Relaxed crystal structures

NdW6Te8 (R-3), relaxed in r2SCAN+rVV10:
{"group": "R-3", "cell": {"a": 10.108, "c": 12.704}, "sites": [["Nd", "3a", 0, 0, 0], ["W", "18f", 0.0111, 0.1586, 0.4126], ["Te", "6c", 0, 0, 0.238], ["Te", "18f", 0.0061, 0.6395, 0.7489]]}
